Relaxed crystal structures

Ce2RhIn8 (P4/mmm), relaxed in PBE:
{"group": "P4/mmm", "cell": {"a": 4.713, "c": 12.307}, "sites": [["Ce", "2g", 0, 0, 0.3069], ["Rh", "1a", 0, 0, 0], ["In", "2e", 0, 0.5, 0.5], ["In", "2h", 0.5, 0.5, 0.3083], ["In", "4i", 0, 0.5, 0.1213]]}

Ce2PdIn8 (P4/mmm), relaxed in PBE:
{"group": "P4/mmm", "cell": {"a": 4.746, "c": 12.286}, "sites": [["Ce", "2g", 0, 0, 0.309], ["Pd", "1a", 0, 0, 0], ["In", "2e", 0, 0.5, 0.5], ["In", "2h", 0.5, 0.5, 0.3089], ["In", "4i", 0, 0.5, 0.1244]]}

Ce2PtIn8 (P4/mmm), relaxed in PBE:
{"group": "P4/mmm", "cell": {"a": 4.75, "c": 12.257}, "sites": [["Ce", "2g", 0, 0, 0.308], ["Pt", "1a", 0, 0, 0], ["In", "2e", 0, 0.5, 0.5], ["In", "2h", 0.5, 0.5, 0.3089], ["In", "4i", 0, 0.5, 0.1246]]}

Pd5In6 (P4/mmm), relaxed in PBE:
{"group": "P4/mmm", "cell": {"a": 4.665, "c": 9.746}, "sites": [["Pd", "2g", 0, 0, 0.332], ["Pd", "1a", 0, 0, 0], ["In", "2e", 0, 0.5, 0.5], ["Pd", "2h", 0.5, 0.5, 0.3326], ["In", "4i", 0, 0.5, 0.1598]]}

Pt5In6 (P4/mmm), relaxed in PBE:
{"group": "P4/mmm", "cell": {"a": 4.656, "c": 9.882}, "sites": [["Pt", "2g", 0, 0, 0.3378], ["Pt", "1a", 0, 0, 0], ["In", "2e", 0, 0.5, 0.5], ["Pt", "2h", 0.5, 0.5, 0.3246], ["In", "4i", 0, 0.5, 0.1596]]}

Pd4AuIn6 (P4/mmm), relaxed in PBE:
{"group": "P4/mmm", "cell": {"a": 4.705, "c": 9.887}, "sites": [["Pd", "2g", 0, 0, 0.3405], ["Au", "1a", 0, 0, 0], ["In", "2e", 0, 0.5, 0.5], ["Pd", "2h", 0.5, 0.5, 0.3332], ["In", "4i", 0, 0.5, 0.1673]]}

Pd3Pt2In6 (P4/mmm), relaxed in PBE:
{"group": "P4/mmm", "cell": {"a": 4.681, "c": 9.707}, "sites": [["Pd", "2g", 0, 0, 0.334], ["Pd", "1a", 0, 0, 0], ["In", "2e", 0, 0.5, 0.5], ["Pt", "2h", 0.5, 0.5, 0.3273], ["In", "4i", 0, 0.5, 0.1593]]}

Rh5In6 (P4/mmm), relaxed in PBE:
{"group": "P4/mmm", "cell": {"a": 4.53, "c": 9.758}, "sites": [["Rh", "2g", 0, 0, 0.3283], ["Rh", "1a", 0, 0, 0], ["In", "2e", 0, 0.5, 0.5], ["Rh", "2h", 0.5, 0.5, 0.3337], ["In", "4i", 0, 0.5, 0.1597]]}

Rh2Pt3In6 (P4/mmm), relaxed in PBE:
{"group": "P4/mmm", "cell": {"a": 4.629, "c": 9.734}, "sites": [["Rh", "2g", 0, 0, 0.3398], ["Pt", "1a", 0, 0, 0], ["In", "2e", 0, 0.5, 0.5], ["Pt", "2h", 0.5, 0.5, 0.3247], ["In", "4i", 0, 0.5, 0.1612]]}

Rh2Pd3In6 (P4/mmm), relaxed in PBE:
{"group": "P4/mmm", "cell": {"a": 4.622, "c": 9.706}, "sites": [["Rh", "2g", 0, 0, 0.3339], ["Pd", "1a", 0, 0, 0], ["In", "2e", 0, 0.5, 0.5], ["Pd", "2h", 0.5, 0.5, 0.3326], ["In", "4i", 0, 0.5, 0.162]]}

Rh3Pt2In6 (P4/mmm), relaxed in PBE:
{"group": "P4/mmm", "cell": {"a": 4.634, "c": 9.579}, "sites": [["Rh", "2g", 0, 0, 0.3333], ["Rh", "1a", 0, 0, 0], ["In", "2e", 0, 0.5, 0.5], ["Pt", "2h", 0.5, 0.5, 0.3267], ["In", "4i", 0, 0.5, 0.1579]]}

Rh3Pd2In6 (P4/mmm), relaxed in PBE:
{"group": "P4/mmm", "cell": {"a": 4.66, "c": 9.438}, "sites": [["Rh", "2g", 0, 0, 0.3305], ["Rh", "1a", 0, 0, 0], ["In", "2e", 0, 0.5, 0.5], ["Pd", "2h", 0.5, 0.5, 0.3325], ["In", "4i", 0, 0.5, 0.1598]]}

Rh2Pd2AuIn6 (P4/mmm), relaxed in PBE:
{"group": "P4/mmm", "cell": {"a": 4.652, "c": 9.859}, "sites": [["Rh", "2g", 0, 0, 0.3411], ["Au", "1a", 0, 0, 0], ["In", "2e", 0, 0.5, 0.5], ["Pd", "2h", 0.5, 0.5, 0.3325], ["In", "4i", 0, 0.5, 0.1693]]}

Rh2Pd2PtIn6 (P4/mmm), relaxed in PBE:
{"group": "P4/mmm", "cell": {"a": 4.61, "c": 9.772}, "sites": [["Rh", "2g", 0, 0, 0.337], ["Pt", "1a", 0, 0, 0], ["In", "2e", 0, 0.5, 0.5], ["Pd", "2h", 0.5, 0.5, 0.3314], ["In", "4i", 0, 0.5, 0.1624]]}
